Relaxed crystal structures

GdY3Fe4O12 (Pm), relaxed in HSE06:
{"group": "Pm", "cell": {"a": 5.29, "b": 7.626, "c": 5.588, "beta": 89.97}, "sites": [["Gd", "1a", 0.0002, 0, 0.0014], ["Y", "1a", 0.4636, 0, 0.4991], ["Y", "1b", 0.5012, 0.5, 0.6337], ["Y", "1b", 0.9639, 0.5, 0.1355], ["Fe", "2c", 0.4824, 0.2513, 0.0667], ["Fe", "2c", 0.9833, 0.251, 0.5672], ["O", "1a", 0.5866, 0, 0.107], ["O", "1a", 0.8708, 0, 0.6018], ["O", "1b", 0.0952, 0.5, 0.5262], ["O", "1b", 0.3697, 0.5, 0.0244], ["O", "2c", 0.1794, 0.1953, 0.2656], ["O", "2c", 0.2905, 0.1936, 0.7611], ["O", "2c", 0.6787, 0.309, 0.3691], ["O", "2c", 0.7888, 0.3084, 0.8705]]}

ZnFeGe2O6 (C2/c), relaxed in HSE06:
{"group": "C2/c", "cell": {"a": 9.85, "b": 9.214, "c": 5.237, "beta": 103.46}, "sites": [["Zn", "4e", 0, 0.2412, 0.25], ["Fe", "4e", 0, 0.5946, 0.25], ["Ge", "8f", 0.1994, 0.0911, 0.7704], ["O", "8f", 0.1141, 0.2406, 0.6123], ["O", "8f", 0.1184, 0.4101, 0.144], ["O", "8f", 0.1437, 0.0631, 0.0671]]}

BaYFe2O5 (Pmma), relaxed in HSE06:
{"group": "Pmma", "cell": {"a": 8.053, "b": 3.826, "c": 7.562}, "sites": [["Ba", "2a", 0, 0, 0], ["Y", "2c", 0, 0, 0.5], ["Fe", "2f", 0.25, 0.5, 0.2544], ["Fe", "2f", 0.25, 0.5, 0.7318], ["O", "2e", 0.25, 0, 0.3144], ["O", "2e", 0.25, 0, 0.6775], ["O", "2f", 0.25, 0.5, 0.0057], ["O", "4j", 0.0133, 0.5, 0.3128]]}

MgFe3Cr8O16 (P-4m2), relaxed in HSE06:
{"group": "P-4m2", "cell": {"a": 5.905, "c": 8.372}, "sites": [["Mg", "1a", 0, 0, 0], ["Fe", "1c", 0.5, 0.5, 0.5], ["Fe", "2g", 0, 0.5, 0.2524], ["Cr", "4j", 0.2501, 0, 0.3737], ["Cr", "4k", 0.2489, 0.5, 0.876], ["O", "4j", 0.2239, 0, 0.6112], ["O", "4j", 0.2724, 0, 0.1361], ["O", "4k", 0.2246, 0.5, 0.6391], ["O", "4k", 0.2753, 0.5, 0.1125]]}

Fe2GeO5 (P-1), relaxed in HSE06:
{"group": "P-1", "cell": {"a": 5.93, "b": 7.557, "c": 8.375, "alpha": 74.09, "beta": 90.29, "gamma": 78.85}, "sites": [["Fe", "2i", 0.0408, 0.3318, 0.2964], ["Fe", "2i", 0.1347, 0.9049, 0.3832], ["Fe", "2i", 0.3312, 0.1127, 0.0803], ["Fe", "2i", 0.4499, 0.7058, 0.6981], ["Ge", "2i", 0.2097, 0.7039, 0.0627], ["Ge", "2i", 0.3161, 0.289, 0.6664], ["O", "2i", 0.0339, 0.2928, 0.0566], ["O", "2i", 0.0718, 0.2807, 0.5528], ["O", "2i", 0.1369, 0.8769, 0.6296], ["O", "2i", 0.1652, 0.8936, 0.1516], ["O", "2i", 0.2603, 0.4997, 0.7255], ["O", "2i", 0.2589, 0.5001, 0.2334], ["O", "2i", 0.3166, 0.1259, 0.313], ["O", "2i", 0.3738, 0.1069, 0.8531], ["O", "2i", 0.4398, 0.7171, 0.9329], ["O", "2i", 0.4472, 0.7302, 0.4561]]}

Na3Fe5O9 (C2/c), relaxed in HSE06:
{"group": "C2/c", "cell": {"a": 13.421, "b": 12.045, "c": 5.311, "beta": 89.36}, "sites": [["Na", "4e", 0, 0.0932, 0.25], ["Na", "8f", 0.2386, 0.4216, 0.735], ["Fe", "4e", 0, 0.5647, 0.25], ["Fe", "8f", 0.1159, 0.1799, 0.7165], ["Fe", "8f", 0.1401, 0.3393, 0.2178], ["O", "4e", 0, 0.9041, 0.25], ["O", "8f", 0.0819, 0.4475, 0.4276], ["O", "8f", 0.0947, 0.3171, 0.885], ["O", "8f", 0.1344, 0.2027, 0.3741], ["O", "8f", 0.2296, 0.1092, 0.8259]]}
